Relaxed crystal structures

Sc7N (R-3m), relaxed in r2SCAN:
{"group": "R-3m", "cell": {"a": 3.259, "c": 56.771}, "sites": [["Sc", "3a", 0, 0, 0], ["Sc", "6c", 0, 0, 0.1453], ["Sc", "6c", 0, 0, 0.2393], ["Sc", "6c", 0, 0, 0.3811], ["N", "3b", 0, 0, 0.5]]}

Sc7N (P63/mmc), relaxed in r2SCAN:
{"group": "P6_3/mmc", "cell": {"a": 3.252, "c": 37.617}, "sites": [["N", "2a", 0, 0, 0], ["Sc", "4f", "1/3", "2/3", 0.0325], ["Sc", "4f", "2/3", "1/3", 0.1083], ["Sc", "4f", "1/3", "2/3", 0.1787], ["Sc", "2d", "2/3", "1/3", 0.25]]}

Sc7N (P21), relaxed in r2SCAN:
{"group": "P2_1", "cell": {"a": 8.623, "b": 5.364, "c": 8.636, "beta": 119.75}, "sites": [["N", "2a", 0.0705, 0, 0.8593], ["Sc", "2a", 0.3046, 0.2326, 0.0401], ["Sc", "2a", 0.1608, 0.2707, 0.3292], ["Sc", "2a", 0.0257, 0.2396, 0.6308], ["Sc", "2a", 0.8933, 0.2516, 0.9147], ["Sc", "2a", 0.7473, 0.2575, 0.1881], ["Sc", "2a", 0.5926, 0.2656, 0.4743], ["Sc", "2a", 0.4513, 0.2511, 0.7575]]}

Sc7N (P-3m1), relaxed in r2SCAN:
{"group": "P-3m1", "cell": {"a": 3.252, "c": 112.08}, "sites": [["Sc", "1a", 0, 0, 0], ["Sc", "2d", "1/3", "2/3", 0.0227], ["Sc", "2d", "2/3", "1/3", 0.0454], ["Sc", "2c", 0, 0, 0.0681], ["N", "2d", "2/3", "1/3", 0.0115], ["N", "2c", 0, 0, 0.0346], ["N", "2d", "1/3", "2/3", 0.0579], ["Sc", "2d", "2/3", "1/3", 0.0937], ["Sc", "2c", 0, 0, 0.1176], ["Sc", "2d", "2/3", "1/3", 0.1417], ["Sc", "2c", 0, 0, 0.1655], ["Sc", "2d", "2/3", "1/3", 0.1893], ["Sc", "2c", 0, 0, 0.2132], ["Sc", "2d", "2/3", "1/3", 0.237], ["Sc", "2c", 0, 0, 0.2609], ["Sc", "2d", "2/3", "1/3", 0.2848], ["Sc", "2c", 0, 0, 0.3087], ["Sc", "2d", "2/3", "1/3", 0.3326], ["Sc", "2c", 0, 0, 0.3565], ["Sc", "2d", "2/3", "1/3", 0.3804], ["Sc", "2c", 0, 0, 0.4043], ["Sc", "2d", "2/3", "1/3", 0.4282], ["Sc", "2c", 0, 0, 0.452], ["Sc", "2d", "2/3", "1/3", 0.476], ["Sc", "1b", 0, 0, 0.5]]}

Sc7N (Cmc21), relaxed in r2SCAN:
{"group": "Cmc2_1", "cell": {"a": 3.265, "b": 39.591, "c": 5.363}, "sites": [["N", "4a", 0, 0.1432, 0], ["Sc", "4a", 0, 0.047, 0.2652], ["Sc", "4a", 0, 0.1886, 0.2473], ["Sc", "4a", 0, 0.3346, 0.2665], ["Sc", "4a", 0, 0.476, 0.2651], ["Sc", "4a", 0, 0.6209, 0.2318], ["Sc", "4a", 0, 0.7608, 0.2337], ["Sc", "4a", 0, 0.9023, 0.2526]]}

Sc7N (P63/mmc), relaxed in r2SCAN:
{"group": "P6_3/mmc", "cell": {"a": 3.257, "c": 74.625}, "sites": [["Sc", "2a", 0, 0, 0], ["N", "4f", "2/3", "1/3", 0.0179], ["Sc", "4f", "1/3", "2/3", 0.0331], ["Sc", "4f", "2/3", "1/3", 0.0714], ["Sc", "4f", "1/3", "2/3", 0.1067], ["Sc", "4f", "2/3", "1/3", 0.1428], ["Sc", "4f", "1/3", "2/3", 0.1785], ["Sc", "4f", "2/3", "1/3", 0.2143], ["Sc", "2c", "1/3", "2/3", 0.25]]}

Sc7N (R-3m), relaxed in r2SCAN:
{"group": "R-3m", "cell": {"a": 3.257, "c": 112.041}, "sites": [["Sc", "3a", 0, 0, 0], ["Sc", "3b", 0, 0, 0.5], ["Sc", "6c", 0, 0, 0.0479], ["Sc", "6c", 0, 0, 0.0956], ["Sc", "6c", 0, 0, 0.1446], ["Sc", "6c", 0, 0, 0.2142], ["Sc", "6c", 0, 0, 0.2617], ["Sc", "6c", 0, 0, 0.3093], ["N", "6c", 0, 0, 0.1786]]}
